Relaxed structures from a DFT study of perovskite BaTiO3; (001) film at -3% biaxial strain

They can include metastable forms, forms that only their symmetry keeps from distorting, and reference structures, such as a clean host or a free molecule. Many lattices were held, and may come from another functional. Learned potentials proposed many of the starting structures, and made any amorphous part.

A crystal, started in the perovskite structure (BaTiO3), relaxed in PBEsol while clamped as a (001) film:
{"group": "P4mm", "cell": {"a": 3.87, "c": 4.191}, "sites": [["Ba", "1b", 0.5, 0.5, 0.9836], ["O", "1a", 0, 0, 0.0321], ["O", "2c", 0, 0.5, 0.5156], ["Ti", "1a", 0, 0, 0.4657]]}

A crystal, started in the perovskite structure (BaTiO3), relaxed in r2SCAN+rVV10 while clamped as a (001) film:
{"group": "P4mm", "cell": {"a": 3.885, "c": 4.205}, "sites": [["Ba", "1b", 0.5, 0.5, 0.985], ["O", "1a", 0, 0, 0.0336], ["O", "2c", 0, 0.5, 0.5143], ["Ti", "1a", 0, 0, 0.4655]]}

A crystal, started in the perovskite structure (BaTiO3), relaxed in LDA while clamped as a (001) film:
{"group": "P4mm", "cell": {"a": 3.83, "c": 4.126}, "sites": [["Ba", "1b", 0.5, 0.5, 0.9866], ["O", "1a", 0, 0, 0.0272], ["O", "2c", 0, 0.5, 0.5149], ["Ti", "1a", 0, 0, 0.4691]]}
